Relaxed surfaces of Cu13Si2 (P-1)

Miller indices refer to the conventional cell with roughly a = 4.5 Å, b = 6.3 Å, c = 6.8 Å, alpha = 70.7°, beta = 83.6°, gamma = 88.4°. A slab's termination, or an adsorbate's site, needn't be the most stable one. Unless it was free, the lattice is the bulk crystal's, which may come from another functional.

A (113) slab (65 Cu and 10 Si atoms), relaxed in RPBE:
75
Lattice="7.7696 0 0 1.3985 11.2612 0 0 0 22.8612" pbc="T T F"
Cu 7.981 4.478 7.143
Cu 1.524 6.787 7.12
Si 4.11 6.757 7.111
Cu 5.445 8.963 7.111
Cu 1.472 2.214 7.199
Cu 4.085 2.212 7.207
Cu 6.645 2.229 7.164
Cu 2.787 4.506 7.154
Cu 5.351 4.558 7.239
Cu 6.681 6.754 7.191
Cu 2.855 8.951 7.171
Si 8.018 8.955 7.237
Cu 1.562 11.177 7.198
Cu 4.157 11.244 7.231
Cu 6.772 11.165 7.173
Si 1.497 3.748 9.189
Cu 5.39 1.444 9.251
Cu 0.186 1.456 9.277
Cu 6.687 3.758 9.297
Cu 2.895 5.994 9.251
Cu 8.039 5.958 9.289
Cu 1.563 8.24 9.338
Cu 4.191 8.174 9.269
Cu 6.764 8.209 9.339
Cu 8.062 10.448 9.342
Cu 2.903 10.459 9.328
Cu 5.444 10.466 9.285
Cu 2.753 1.516 9.371
Cu 4.067 3.7 9.359
Si 5.453 5.968 9.376
Si 6.676 0.713 11.319
Cu 1.62 5.143 11.337
Cu 4.106 0.72 11.413
Cu 5.465 2.903 11.448
Cu 8.084 2.951 11.366
Cu 4.201 5.178 11.429
Cu 5.485 7.442 11.431
Cu 2.862 7.451 11.405
Cu 4.198 9.675 11.392
Cu 6.769 9.706 11.432
Cu 1.487 0.672 11.496
Si 2.895 2.91 11.542
Cu 6.771 5.209 11.469
Cu 8.107 7.433 11.456
Cu 1.58 9.741 11.524
Cu 6.818 2.106 13.49
Cu 2.908 4.435 13.519
Cu 8.066 4.424 13.533
Cu 1.637 6.644 13.523
Cu 4.206 6.675 13.522
Si 5.516 8.915 13.485
Cu 6.903 11.183 13.503
Cu 1.616 2.166 13.585
Cu 4.181 2.178 13.61
Cu 5.525 4.418 13.576
Cu 6.778 6.709 13.592
Cu 2.931 8.926 13.573
Cu 8.074 8.89 13.61
Cu 4.283 11.126 13.565
Si 1.703 11.135 13.672
Cu 6.812 3.64 15.63
Si 2.952 5.929 15.624
Cu 5.618 10.326 15.622
Cu 0.33 1.409 15.662
Cu 2.926 1.394 15.698
Cu 5.486 1.41 15.654
Cu 1.638 3.707 15.663
Cu 4.198 3.719 15.688
Cu 8.115 5.933 15.69
Cu 1.676 8.097 15.742
Cu 4.288 8.129 15.67
Si 6.86 8.127 15.75
Cu 2.988 10.405 15.718
Cu 8.183 10.378 15.707
Cu 5.524 5.92 15.75

A (113) slab with O added as an adsorbate (65 Cu, 1 O and 10 Si atoms), relaxed in RPBE with the first 45 atoms held:
76
Lattice="7.7696 0 0 1.3985 11.2612 0 0 0 22.8612" pbc="T T F"
Cu 1.472 2.214 5.949
Cu 6.645 2.229 5.914
Cu 2.787 4.506 5.904
Cu 7.981 4.478 5.893
Cu 1.524 6.787 5.87
Si 4.11 6.757 5.861
Cu 6.681 6.754 5.941
Cu 2.855 8.951 5.921
Cu 5.445 8.963 5.861
Cu 1.562 11.177 5.948
Cu 6.772 11.165 5.923
Cu 4.085 2.212 5.957
Cu 5.351 4.558 5.989
Si 8.018 8.955 5.987
Cu 4.157 11.244 5.981
Si 1.497 3.748 7.939
Cu 5.39 1.444 8.001
Cu 0.186 1.456 8.027
Cu 6.687 3.758 8.047
Cu 2.895 5.994 8.001
Cu 8.039 5.958 8.039
Cu 4.191 8.174 8.019
Cu 5.444 10.466 8.035
Cu 2.753 1.516 8.121
Cu 4.067 3.7 8.109
Si 5.453 5.968 8.126
Cu 1.563 8.24 8.088
Cu 6.764 8.209 8.089
Cu 8.062 10.448 8.092
Cu 2.903 10.459 8.078
Si 6.676 0.713 10.069
Cu 8.084 2.951 10.116
Cu 1.62 5.143 10.087
Cu 4.198 9.675 10.142
Cu 1.487 0.672 10.246
Cu 4.106 0.72 10.163
Cu 5.465 2.903 10.198
Cu 4.201 5.178 10.179
Cu 6.771 5.209 10.219
Cu 5.485 7.442 10.181
Cu 8.107 7.433 10.206
Cu 2.862 7.451 10.155
Cu 6.769 9.706 10.182
Si 2.895 2.91 10.292
Cu 1.58 9.741 10.274
Cu 6.82 2.108 12.228
Cu 1.626 6.65 12.233
Si 5.529 8.92 12.218
Cu 6.914 11.184 12.238
Cu 1.622 2.153 12.311
Cu 8.07 4.421 12.267
Cu 2.916 4.455 12.336
Cu 4.195 6.66 12.317
Cu 2.928 8.933 12.3
Cu 4.294 11.121 12.305
Cu 4.185 2.202 12.375
Cu 5.525 4.426 12.351
Cu 6.769 6.698 12.369
Cu 8.075 8.88 12.36
Si 1.707 11.134 12.408
Cu 4.311 8.216 14.345
Cu 0.326 1.38 14.407
Cu 2.93 1.37 14.437
Cu 5.506 1.384 14.397
Cu 1.605 3.636 14.37
Cu 6.845 3.623 14.363
Cu 8.178 5.917 14.427
Si 2.851 6.039 14.417
Cu 5.641 10.352 14.372
Cu 4.242 3.587 14.506
Cu 1.68 8.144 14.506
Si 6.903 8.155 14.504
Cu 2.993 10.418 14.46
Cu 8.186 10.386 14.457
Cu 5.669 6.009 14.616
O 3.935 5.355 15.493

A (113) slab with O added as an adsorbate (65 Cu, 1 O and 10 Si atoms), relaxed in RPBE with the first 45 atoms held:
76
Lattice="7.7696 0 0 1.3985 11.2612 0 0 0 22.8612" pbc="T T F"
Cu 1.472 2.214 5.949
Cu 6.645 2.229 5.914
Cu 2.787 4.506 5.904
Cu 7.981 4.478 5.893
Cu 1.524 6.787 5.87
Si 4.11 6.757 5.861
Cu 6.681 6.754 5.941
Cu 2.855 8.951 5.921
Cu 5.445 8.963 5.861
Cu 1.562 11.177 5.948
Cu 6.772 11.165 5.923
Cu 4.085 2.212 5.957
Cu 5.351 4.558 5.989
Si 8.018 8.955 5.987
Cu 4.157 11.244 5.981
Si 1.497 3.748 7.939
Cu 5.39 1.444 8.001
Cu 0.186 1.456 8.027
Cu 6.687 3.758 8.047
Cu 2.895 5.994 8.001
Cu 8.039 5.958 8.039
Cu 4.191 8.174 8.019
Cu 5.444 10.466 8.035
Cu 2.753 1.516 8.121
Cu 4.067 3.7 8.109
Si 5.453 5.968 8.126
Cu 1.563 8.24 8.088
Cu 6.764 8.209 8.089
Cu 8.062 10.448 8.092
Cu 2.903 10.459 8.078
Si 6.676 0.713 10.069
Cu 8.084 2.951 10.116
Cu 1.62 5.143 10.087
Cu 4.198 9.675 10.142
Cu 1.487 0.672 10.246
Cu 4.106 0.72 10.163
Cu 5.465 2.903 10.198
Cu 4.201 5.178 10.179
Cu 6.771 5.209 10.219
Cu 5.485 7.442 10.181
Cu 8.107 7.433 10.206
Cu 2.862 7.451 10.155
Cu 6.769 9.706 10.182
Si 2.895 2.91 10.292
Cu 1.58 9.741 10.274
Cu 6.83 2.108 12.224
Si 5.527 8.933 12.231
Cu 1.62 2.176 12.327
Cu 4.189 2.18 12.347
Cu 2.918 4.445 12.261
Cu 5.535 4.423 12.322
Cu 8.077 4.417 12.259
Cu 1.653 6.667 12.294
Cu 4.232 6.687 12.265
Cu 4.266 11.147 12.279
Cu 6.918 11.181 12.259
Cu 6.814 6.718 12.362
Cu 2.926 8.925 12.35
Cu 8.071 8.893 12.383
Si 1.702 11.132 12.462
Cu 5.577 10.367 14.308
Cu 0.352 1.447 14.416
Cu 2.937 1.417 14.443
Cu 5.488 1.434 14.395
Cu 6.814 3.632 14.373
Cu 1.651 3.708 14.406
Cu 4.198 3.703 14.433
Si 2.979 5.926 14.362
Cu 8.109 5.874 14.385
Cu 5.495 5.88 14.532
Cu 4.284 8.146 14.458
Cu 3.033 10.437 14.468
Cu 8.237 10.495 14.499
Cu 1.772 8.038 14.613
Si 6.668 7.985 14.592
O 7.815 8.769 15.514

A (113) slab with O added as an adsorbate (65 Cu, 1 O and 10 Si atoms), relaxed in RPBE with the first 45 atoms held:
76
Lattice="7.7696 0 0 1.3985 11.2612 0 0 0 22.8612" pbc="T T F"
Cu 1.472 2.214 5.949
Cu 6.645 2.229 5.914
Cu 2.787 4.506 5.904
Cu 7.981 4.478 5.893
Cu 1.524 6.787 5.87
Si 4.11 6.757 5.861
Cu 6.681 6.754 5.941
Cu 2.855 8.951 5.921
Cu 5.445 8.963 5.861
Cu 1.562 11.177 5.948
Cu 6.772 11.165 5.923
Cu 4.085 2.212 5.957
Cu 5.351 4.558 5.989
Si 8.018 8.955 5.987
Cu 4.157 11.244 5.981
Si 1.497 3.748 7.939
Cu 5.39 1.444 8.001
Cu 0.186 1.456 8.027
Cu 6.687 3.758 8.047
Cu 2.895 5.994 8.001
Cu 8.039 5.958 8.039
Cu 4.191 8.174 8.019
Cu 5.444 10.466 8.035
Cu 2.753 1.516 8.121
Cu 4.067 3.7 8.109
Si 5.453 5.968 8.126
Cu 1.563 8.24 8.088
Cu 6.764 8.209 8.089
Cu 8.062 10.448 8.092
Cu 2.903 10.459 8.078
Si 6.676 0.713 10.069
Cu 8.084 2.951 10.116
Cu 1.62 5.143 10.087
Cu 4.198 9.675 10.142
Cu 1.487 0.672 10.246
Cu 4.106 0.72 10.163
Cu 5.465 2.903 10.198
Cu 4.201 5.178 10.179
Cu 6.771 5.209 10.219
Cu 5.485 7.442 10.181
Cu 8.107 7.433 10.206
Cu 2.862 7.451 10.155
Cu 6.769 9.706 10.182
Si 2.895 2.91 10.292
Cu 1.58 9.741 10.274
Cu 6.813 2.114 12.232
Si 5.502 8.933 12.175
Cu 1.613 2.177 12.313
Cu 2.909 4.444 12.267
Cu 5.523 4.411 12.31
Cu 8.063 4.434 12.28
Cu 1.63 6.648 12.266
Cu 4.202 6.688 12.287
Cu 4.281 11.13 12.325
Cu 6.891 11.186 12.265
Cu 4.181 2.19 12.352
Cu 6.761 6.731 12.396
Cu 2.931 8.923 12.351
Cu 8.05 8.901 12.393
Si 1.701 11.159 12.372
Cu 0.334 1.424 14.399
Cu 2.921 1.403 14.436
Cu 5.491 1.425 14.403
Cu 6.82 3.619 14.379
Cu 1.652 3.675 14.404
Cu 4.192 3.694 14.442
Si 2.942 5.909 14.375
Cu 5.588 10.41 14.377
Cu 8.235 10.428 14.417
Cu 5.531 5.841 14.459
Cu 8.161 5.857 14.483
Cu 1.705 8.104 14.542
Cu 4.207 8.067 14.5
Cu 2.971 10.425 14.455
Si 7.118 7.978 14.593
O 5.916 8.681 15.493

A (113) slab with O2H added as an adsorbate (65 Cu, 1 H, 2 O and 10 Si atoms), relaxed in RPBE with the first 45 atoms held:
78
Lattice="7.7696 0 0 1.3985 11.2612 0 0 0 22.8612" pbc="T T F"
Cu 1.472 2.214 5.949
Cu 6.645 2.229 5.914
Cu 2.787 4.506 5.904
Cu 7.981 4.478 5.893
Cu 1.524 6.787 5.87
Si 4.11 6.757 5.861
Cu 6.681 6.754 5.941
Cu 2.855 8.951 5.921
Cu 5.445 8.963 5.861
Cu 1.562 11.177 5.948
Cu 6.772 11.165 5.923
Cu 4.085 2.212 5.957
Cu 5.351 4.558 5.989
Si 8.018 8.955 5.987
Cu 4.157 11.244 5.981
Si 1.497 3.748 7.939
Cu 5.39 1.444 8.001
Cu 0.186 1.456 8.027
Cu 6.687 3.758 8.047
Cu 2.895 5.994 8.001
Cu 8.039 5.958 8.039
Cu 4.191 8.174 8.019
Cu 5.444 10.466 8.035
Cu 2.753 1.516 8.121
Cu 4.067 3.7 8.109
Si 5.453 5.968 8.126
Cu 1.563 8.24 8.088
Cu 6.764 8.209 8.089
Cu 8.062 10.448 8.092
Cu 2.903 10.459 8.078
Si 6.676 0.713 10.069
Cu 8.084 2.951 10.116
Cu 1.62 5.143 10.087
Cu 4.198 9.675 10.142
Cu 1.487 0.672 10.246
Cu 4.106 0.72 10.163
Cu 5.465 2.903 10.198
Cu 4.201 5.178 10.179
Cu 6.771 5.209 10.219
Cu 5.485 7.442 10.181
Cu 8.107 7.433 10.206
Cu 2.862 7.451 10.155
Cu 6.769 9.706 10.182
Si 2.895 2.91 10.292
Cu 1.58 9.741 10.274
Si 5.521 8.92 12.235
Cu 6.918 11.183 12.236
Cu 6.83 2.117 12.263
Cu 4.179 2.182 12.335
Cu 2.895 4.431 12.282
Cu 5.543 4.416 12.329
Cu 8.071 4.425 12.304
Cu 1.637 6.652 12.26
Cu 4.205 6.675 12.26
Cu 6.777 6.722 12.322
Cu 2.934 8.925 12.313
Cu 4.284 11.121 12.304
Cu 1.605 2.171 12.364
Cu 8.082 8.896 12.351
Si 1.713 11.138 12.468
Cu 0.316 1.267 14.443
Cu 2.969 1.354 14.406
Cu 5.461 1.376 14.36
Cu 4.221 3.714 14.413
Cu 6.747 3.695 14.415
Si 2.977 5.974 14.361
Cu 8.099 6.003 14.398
Cu 4.303 8.13 14.423
Cu 5.624 10.318 14.37
Cu 1.732 3.832 14.474
Cu 5.516 5.942 14.48
Cu 1.699 8.097 14.502
Si 6.853 8.143 14.503
Cu 8.17 10.316 14.475
Cu 3.012 10.355 14.476
O 0.402 2.864 15.675
O 0.579 2.812 17.208
H 7.417 2.939 17.474

A (113) slab with O2H added as an adsorbate (65 Cu, 1 H, 2 O and 10 Si atoms), relaxed in RPBE with the first 45 atoms held:
78
Lattice="7.7696 0 0 1.3985 11.2612 0 0 0 22.8612" pbc="T T F"
Cu 1.472 2.214 5.949
Cu 6.645 2.229 5.914
Cu 2.787 4.506 5.904
Cu 7.981 4.478 5.893
Cu 1.524 6.787 5.87
Si 4.11 6.757 5.861
Cu 6.681 6.754 5.941
Cu 2.855 8.951 5.921
Cu 5.445 8.963 5.861
Cu 1.562 11.177 5.948
Cu 6.772 11.165 5.923
Cu 4.085 2.212 5.957
Cu 5.351 4.558 5.989
Si 8.018 8.955 5.987
Cu 4.157 11.244 5.981
Si 1.497 3.748 7.939
Cu 5.39 1.444 8.001
Cu 0.186 1.456 8.027
Cu 6.687 3.758 8.047
Cu 2.895 5.994 8.001
Cu 8.039 5.958 8.039
Cu 4.191 8.174 8.019
Cu 5.444 10.466 8.035
Cu 2.753 1.516 8.121
Cu 4.067 3.7 8.109
Si 5.453 5.968 8.126
Cu 1.563 8.24 8.088
Cu 6.764 8.209 8.089
Cu 8.062 10.448 8.092
Cu 2.903 10.459 8.078
Si 6.676 0.713 10.069
Cu 8.084 2.951 10.116
Cu 1.62 5.143 10.087
Cu 4.198 9.675 10.142
Cu 1.487 0.672 10.246
Cu 4.106 0.72 10.163
Cu 5.465 2.903 10.198
Cu 4.201 5.178 10.179
Cu 6.771 5.209 10.219
Cu 5.485 7.442 10.181
Cu 8.107 7.433 10.206
Cu 2.862 7.451 10.155
Cu 6.769 9.706 10.182
Si 2.895 2.91 10.292
Cu 1.58 9.741 10.274
Si 5.523 8.922 12.231
Cu 6.915 11.175 12.232
Cu 6.817 2.109 12.257
Cu 4.173 2.185 12.33
Cu 2.901 4.438 12.276
Cu 5.558 4.412 12.34
Cu 8.072 4.423 12.314
Cu 1.646 6.658 12.256
Cu 4.213 6.679 12.257
Cu 6.781 6.723 12.317
Cu 2.938 8.933 12.318
Cu 8.085 8.891 12.348
Cu 4.286 11.123 12.3
Cu 1.595 2.175 12.373
Si 1.719 11.155 12.48
Cu 5.418 1.352 14.35
Cu 2.931 1.357 14.4
Cu 6.777 3.647 14.438
Cu 4.23 3.711 14.399
Si 2.993 5.994 14.352
Cu 8.108 5.996 14.386
Cu 4.306 8.128 14.429
Cu 5.609 10.311 14.367
Cu 0.274 1.3 14.465
Cu 1.743 3.832 14.452
Cu 5.535 5.928 14.478
Cu 1.696 8.104 14.502
Si 6.854 8.14 14.502
Cu 8.157 10.315 14.464
Cu 2.999 10.369 14.477
O 7.566 2.539 15.969
O 1.11 3.201 16.461
H 0.733 3.927 16.999

A (031) slab with H added as an adsorbate (104 Cu, 1 H and 16 Si atoms), relaxed in RPBE with the first 60 atoms held:
121
Lattice="8.9971 0 0 -2.0625 19.4887 0 0 0 20.6725" pbc="T T F"
Cu 2.347 1.145 5.902
Cu 6.846 1.145 5.902
Cu 2.361 3.674 5.908
Cu 6.859 3.674 5.908
Cu 0.121 4.95 5.894
Cu 4.62 4.95 5.894
Cu 2.388 6.318 5.93
Cu 6.887 6.318 5.93
Cu 0.136 7.592 5.909
Cu 4.635 7.592 5.909
Cu 2.383 8.941 5.942
Cu 6.881 8.941 5.942
Cu 0.125 10.241 5.89
Cu 4.623 10.241 5.89
Cu 2.419 11.581 5.901
Cu 6.918 11.581 5.901
Cu 0.196 12.881 5.907
Cu 4.695 12.881 5.907
Cu 0.142 15.514 5.901
Cu 4.64 15.514 5.901
Si 2.436 16.777 5.854
Si 6.934 16.777 5.854
Cu 0.262 18.039 5.86
Cu 4.761 18.039 5.86
Cu -1.984 19.322 5.878
Cu 2.515 19.322 5.878
Si 0.091 2.385 5.959
Si 4.59 2.385 5.959
Cu 2.426 14.248 5.956
Cu 6.925 14.248 5.956
Si 3.131 10.258 7.929
Si 7.629 10.258 7.929
Cu 0.853 1.07 8.019
Cu 5.352 1.07 8.019
Cu 0.833 3.689 8.009
Cu 5.332 3.689 8.009
Cu 3.118 5.04 8.007
Cu 7.616 5.04 8.007
Cu 0.899 6.323 7.983
Cu 5.397 6.323 7.983
Cu 0.845 8.956 8.039
Cu 5.343 8.956 8.039
Cu 0.952 11.522 8.021
Cu 5.45 11.522 8.021
Cu -1.295 12.819 8.038
Cu 3.203 12.819 8.038
Cu 1.062 16.665 8.024
Cu 5.56 16.665 8.024
Cu -1.214 17.944 7.996
Cu 3.284 17.944 7.996
Cu 1.026 19.279 8.045
Cu 5.525 19.279 8.045
Cu 3.111 2.408 8.071
Cu 7.61 2.408 8.071
Cu 3.139 7.678 8.075
Cu 7.638 7.678 8.075
Cu 0.96 14.113 8.061
Cu 5.459 14.113 8.061
Si -1.233 15.38 8.088
Si 3.266 15.38 8.088
Cu 1.545 2.399 10.145
Cu 6.043 2.401 10.147
Si 3.842 3.683 10.092
Si 8.343 3.689 10.088
Cu 1.653 4.954 10.108
Cu 6.156 4.953 10.109
Cu -0.588 6.25 10.125
Cu 3.916 6.237 10.124
Cu 6.165 7.551 10.147
Cu 1.784 10.105 10.084
Cu 6.289 10.114 10.107
Cu -0.496 11.383 10.121
Cu 3.973 11.387 10.109
Cu -0.502 16.66 10.105
Cu 3.998 16.661 10.105
Cu -0.483 19.277 10.128
Cu 4.017 19.279 10.129
Cu 3.818 1.123 10.176
Cu 8.318 1.124 10.176
Cu 1.677 7.553 10.17
Cu 1.73 12.731 10.201
Cu 6.225 12.741 10.183
Cu -0.498 14.027 10.159
Cu 4.001 14.028 10.162
Cu 1.781 15.383 10.157
Cu 6.279 15.38 10.163
Cu 1.756 17.998 10.153
Cu 6.253 17.995 10.155
Si -0.488 8.833 10.264
Si 3.972 8.81 10.267
Cu 0.189 4.809 12.214
Cu 4.688 4.808 12.217
Cu 4.786 10.122 12.209
Cu 4.731 12.747 12.234
Cu 0.22 12.778 12.238
Si 2.51 16.672 12.218
Si 7.011 16.681 12.222
Cu 2.349 1.03 12.314
Cu 6.849 1.028 12.313
Si 0.178 2.285 12.318
Si 4.676 2.28 12.32
Cu 2.471 3.55 12.263
Cu 6.97 3.549 12.265
Cu 2.432 6.179 12.261
Cu 6.917 6.179 12.259
Cu 0.194 7.447 12.263
Cu 4.703 7.474 12.26
Cu 2.505 8.829 12.336
Cu 7.016 8.825 12.267
Cu 0.271 10.116 12.285
Cu 2.486 11.466 12.308
Cu 6.997 11.473 12.258
Cu 2.498 14.115 12.271
Cu 6.989 14.123 12.276
Cu 0.255 15.403 12.268
Cu 4.752 15.399 12.271
Cu 0.262 17.928 12.275
Cu 4.76 17.925 12.275
Cu -1.967 19.233 12.296
Cu 2.53 19.231 12.296
H 1.766 10.15 13.219

A (031) slab with H added as an adsorbate (104 Cu, 1 H and 16 Si atoms), relaxed in RPBE with the first 60 atoms held:
121
Lattice="8.9971 0 0 -2.0625 19.4887 0 0 0 20.6725" pbc="T T F"
Cu 2.347 1.145 5.902
Cu 6.846 1.145 5.902
Cu 2.361 3.674 5.908
Cu 6.859 3.674 5.908
Cu 0.121 4.95 5.894
Cu 4.62 4.95 5.894
Cu 2.388 6.318 5.93
Cu 6.887 6.318 5.93
Cu 0.136 7.592 5.909
Cu 4.635 7.592 5.909
Cu 2.383 8.941 5.942
Cu 6.881 8.941 5.942
Cu 0.125 10.241 5.89
Cu 4.623 10.241 5.89
Cu 2.419 11.581 5.901
Cu 6.918 11.581 5.901
Cu 0.196 12.881 5.907
Cu 4.695 12.881 5.907
Cu 0.142 15.514 5.901
Cu 4.64 15.514 5.901
Si 2.436 16.777 5.854
Si 6.934 16.777 5.854
Cu 0.262 18.039 5.86
Cu 4.761 18.039 5.86
Cu -1.984 19.322 5.878
Cu 2.515 19.322 5.878
Si 0.091 2.385 5.959
Si 4.59 2.385 5.959
Cu 2.426 14.248 5.956
Cu 6.925 14.248 5.956
Si 3.131 10.258 7.929
Si 7.629 10.258 7.929
Cu 0.853 1.07 8.019
Cu 5.352 1.07 8.019
Cu 0.833 3.689 8.009
Cu 5.332 3.689 8.009
Cu 3.118 5.04 8.007
Cu 7.616 5.04 8.007
Cu 0.899 6.323 7.983
Cu 5.397 6.323 7.983
Cu 0.845 8.956 8.039
Cu 5.343 8.956 8.039
Cu 0.952 11.522 8.021
Cu 5.45 11.522 8.021
Cu -1.295 12.819 8.038
Cu 3.203 12.819 8.038
Cu 1.062 16.665 8.024
Cu 5.56 16.665 8.024
Cu -1.214 17.944 7.996
Cu 3.284 17.944 7.996
Cu 1.026 19.279 8.045
Cu 5.525 19.279 8.045
Cu 3.111 2.408 8.071
Cu 7.61 2.408 8.071
Cu 3.139 7.678 8.075
Cu 7.638 7.678 8.075
Cu 0.96 14.113 8.061
Cu 5.459 14.113 8.061
Si -1.233 15.38 8.088
Si 3.266 15.38 8.088
Cu 1.543 2.398 10.146
Cu 6.04 2.401 10.147
Si 3.838 3.682 10.088
Si 8.338 3.691 10.086
Cu 1.643 4.948 10.103
Cu 6.158 4.953 10.106
Cu 3.906 6.236 10.129
Cu 1.663 7.544 10.143
Cu 6.139 7.545 10.138
Cu 1.77 10.111 10.122
Cu 6.257 10.115 10.121
Cu -0.511 11.367 10.128
Cu 3.972 11.389 10.087
Cu -0.504 16.66 10.104
Cu 3.995 16.661 10.105
Cu -0.486 19.276 10.127
Cu 4.014 19.278 10.128
Cu 3.817 1.121 10.175
Cu 8.314 1.125 10.177
Cu -0.583 6.28 10.165
Si -0.515 8.822 10.204
Cu 1.714 12.747 10.18
Cu 6.215 12.743 10.182
Cu -0.507 14.025 10.16
Cu 3.993 14.028 10.164
Cu 1.776 15.381 10.163
Cu 6.277 15.382 10.162
Cu 1.752 17.996 10.154
Cu 6.251 17.997 10.153
Si 3.943 8.804 10.284
Cu 0.177 4.824 12.215
Cu 4.685 4.803 12.21
Cu 2.427 6.152 12.246
Cu 6.964 8.818 12.233
Cu 4.721 10.127 12.227
Cu 2.487 11.502 12.243
Cu 0.221 12.745 12.235
Cu 4.728 12.752 12.237
Si 2.507 16.683 12.219
Si 7.006 16.684 12.221
Cu 2.345 1.024 12.309
Cu 6.844 1.029 12.315
Si 0.173 2.294 12.317
Si 4.672 2.283 12.32
Cu 2.463 3.542 12.268
Cu 6.966 3.549 12.264
Cu 6.913 6.185 12.259
Cu 0.205 7.488 12.327
Cu 4.687 7.475 12.271
Cu 2.476 8.824 12.334
Cu 0.237 10.117 12.277
Cu 6.972 11.469 12.254
Cu 2.492 14.129 12.277
Cu 6.991 14.122 12.274
Cu 0.247 15.393 12.267
Cu 4.751 15.397 12.268
Cu 0.256 17.921 12.276
Cu 4.757 17.923 12.277
Cu -1.972 19.236 12.292
Cu 2.529 19.232 12.296
H 0.962 8.815 13.215

A (113) slab with H added as an adsorbate (52 Cu, 1 H and 8 Si atoms), relaxed in RPBE with the first 30 atoms held:
61
Lattice="7.7696 0 0 1.3985 11.2612 0 0 0 20.7319" pbc="T T F"
Cu 6.645 2.228 5.93
Cu 2.795 4.504 5.895
Cu 7.982 4.475 5.904
Si 4.107 6.742 5.85
Cu 6.687 6.74 5.926
Cu 1.527 6.787 5.896
Cu 2.852 8.942 5.907
Cu 5.447 8.952 5.859
Cu 1.56 11.167 5.943
Cu 6.77 11.16 5.918
Cu 1.486 2.22 5.951
Cu 4.086 2.215 5.979
Cu 5.349 4.564 5.999
Si 8.031 8.95 5.963
Cu 4.166 11.241 5.967
Si 1.501 3.747 7.928
Cu 0.186 1.446 8.01
Cu 5.386 1.437 8.016
Cu 6.68 3.758 8.046
Cu 2.891 5.982 8.017
Cu 4.179 8.166 7.996
Cu 5.446 10.463 8.024
Cu 2.76 1.504 8.135
Cu 4.069 3.702 8.138
Cu 8.035 5.952 8.053
Cu 1.566 8.237 8.106
Cu 6.77 8.201 8.057
Cu 8.056 10.437 8.075
Cu 2.91 10.451 8.054
Si 5.439 5.974 8.155
Si 6.712 0.68 10.064
Cu 8.076 2.942 10.087
Cu 1.611 5.143 10.085
Cu 5.481 7.467 10.147
Cu 4.206 9.679 10.124
Cu 1.501 0.695 10.248
Cu 4.123 0.689 10.168
Cu 5.467 2.897 10.177
Cu 4.167 5.191 10.238
Cu 6.77 5.207 10.235
Cu 2.863 7.46 10.175
Cu 8.097 7.451 10.209
Cu 6.777 9.7 10.169
Cu 1.602 9.762 10.235
Si 2.878 2.908 10.261
Cu 6.765 2.07 12.211
Cu 4.172 2.16 12.29
Cu 2.882 4.431 12.305
Cu 5.493 4.422 12.296
Cu 8.052 4.443 12.293
Cu 1.609 6.701 12.256
Cu 4.206 6.746 12.283
Cu 6.771 6.758 12.306
Cu 2.921 8.977 12.317
Si 5.508 8.957 12.25
Cu 4.249 11.125 12.341
Cu 6.855 11.159 12.301
Cu 1.568 2.142 12.408
Cu 8.104 8.965 12.369
Si 1.681 11.194 12.383
H 1.584 3.702 13.215

A (113) slab with H added as an adsorbate (52 Cu, 1 H and 8 Si atoms), relaxed in RPBE with the first 30 atoms held:
61
Lattice="7.7696 0 0 1.3985 11.2612 0 0 0 20.7319" pbc="T T F"
Cu 6.645 2.228 5.93
Cu 2.795 4.504 5.895
Cu 7.982 4.475 5.904
Si 4.107 6.742 5.85
Cu 6.687 6.74 5.926
Cu 1.527 6.787 5.896
Cu 2.852 8.942 5.907
Cu 5.447 8.952 5.859
Cu 1.56 11.167 5.943
Cu 6.77 11.16 5.918
Cu 1.486 2.22 5.951
Cu 4.086 2.215 5.979
Cu 5.349 4.564 5.999
Si 8.031 8.95 5.963
Cu 4.166 11.241 5.967
Si 1.501 3.747 7.928
Cu 0.186 1.446 8.01
Cu 5.386 1.437 8.016
Cu 6.68 3.758 8.046
Cu 2.891 5.982 8.017
Cu 4.179 8.166 7.996
Cu 5.446 10.463 8.024
Cu 2.76 1.504 8.135
Cu 4.069 3.702 8.138
Cu 8.035 5.952 8.053
Cu 1.566 8.237 8.106
Cu 6.77 8.201 8.057
Cu 8.056 10.437 8.075
Cu 2.91 10.451 8.054
Si 5.439 5.974 8.155
Si 6.706 0.68 10.073
Cu 8.077 2.946 10.116
Cu 1.611 5.128 10.052
Cu 5.482 7.466 10.145
Cu 4.2 9.667 10.124
Cu 1.482 0.658 10.199
Cu 4.102 0.701 10.176
Cu 5.465 2.885 10.179
Cu 4.168 5.192 10.234
Cu 6.763 5.208 10.229
Cu 2.846 7.441 10.199
Cu 8.102 7.432 10.229
Cu 1.588 9.742 10.224
Cu 6.767 9.706 10.163
Si 2.88 2.923 10.336
Cu 6.783 2.091 12.236
Si 5.504 8.971 12.247
Cu 1.576 2.103 12.328
Cu 4.158 2.169 12.331
Cu 2.87 4.435 12.329
Cu 5.485 4.415 12.298
Cu 8.042 4.437 12.304
Cu 1.596 6.657 12.336
Cu 4.213 6.758 12.282
Cu 6.742 6.771 12.307
Cu 2.899 8.961 12.315
Cu 4.243 11.109 12.338
Cu 6.857 11.17 12.291
Cu 8.093 8.955 12.358
Si 1.664 11.185 12.372
H 1.558 5.128 13.244
